Relaxed structures: CuC2N3

In CuC2N3, one Cu atom in 6 was replaced by Al or Sn. All runs used one cell of 36 atoms, in which the atoms and the lattice relaxed.

CuC2N3 (Cmcm), relaxed in r2SCAN+D3(BJ)-ATM:
{"group": "Cmcm", "cell": {"a": 3.414, "b": 5.85, "c": 15.625}, "sites": [["C", "8f", 0, 0.1808, 0.6768], ["Cu", "4a", 0, 0, 0], ["N", "4c", 0, 0.2801, 0.75], ["N", "8f", 0, 0.1166, 0.6062]]}

Sn substituting for Cu in CuC2N3 (Cmcm), 1 in 6, spin-polarized, relaxed in r2SCAN+D3(BJ):
{"group": "C2/m", "cell": {"a": 5.849, "b": 9.914, "c": 16.188, "beta": 94.01}, "sites": [["C", "4i", 0.1404, 0, 0.7021], ["C", "4i", 0.1893, 0, 0.8382], ["C", "8j", 0.1211, 0.3304, 0.6816], ["C", "8j", 0.1389, 0.3275, 0.8263], ["Cu", "2a", 0, 0, 0], ["Cu", "4g", 0, 0.3241, 0], ["Cu", "4h", 0, 0.3379, 0.5], ["N", "4i", 0.0218, 0, 0.6413], ["N", "4i", 0.1281, 0, 0.9048], ["N", "4i", 0.2234, 0.5, 0.2322], ["N", "8j", 0.0596, 0.3328, 0.6113], ["N", "8j", 0.0972, 0.3273, 0.8958], ["N", "8j", 0.2191, 0.3258, 0.7546], ["Sn", "2c", 0, 0, 0.5]]}

Sn substituting for Cu in CuC2N3 (Cmcm), 1 in 6, spin-polarized, relaxed in rVV10:
{"group": "C2/m", "cell": {"a": 5.911, "b": 10.082, "c": 16.392, "beta": 93.34}, "sites": [["C", "4i", 0.1338, 0, 0.7015], ["C", "4i", 0.182, 0, 0.8369], ["C", "8j", 0.1141, 0.3307, 0.6809], ["C", "8j", 0.1284, 0.3274, 0.825], ["Cu", "2a", 0, 0, 0], ["Cu", "4g", 0, 0.3243, 0], ["Cu", "4h", 0, 0.3374, 0.5], ["N", "4i", 0.0161, 0, 0.6413], ["N", "4i", 0.1203, 0, 0.9033], ["N", "4i", 0.2306, 0.5, 0.2336], ["N", "8j", 0.0565, 0.334, 0.6108], ["N", "8j", 0.0875, 0.3273, 0.8945], ["N", "8j", 0.2092, 0.325, 0.7535], ["Sn", "2c", 0, 0, 0.5]]}
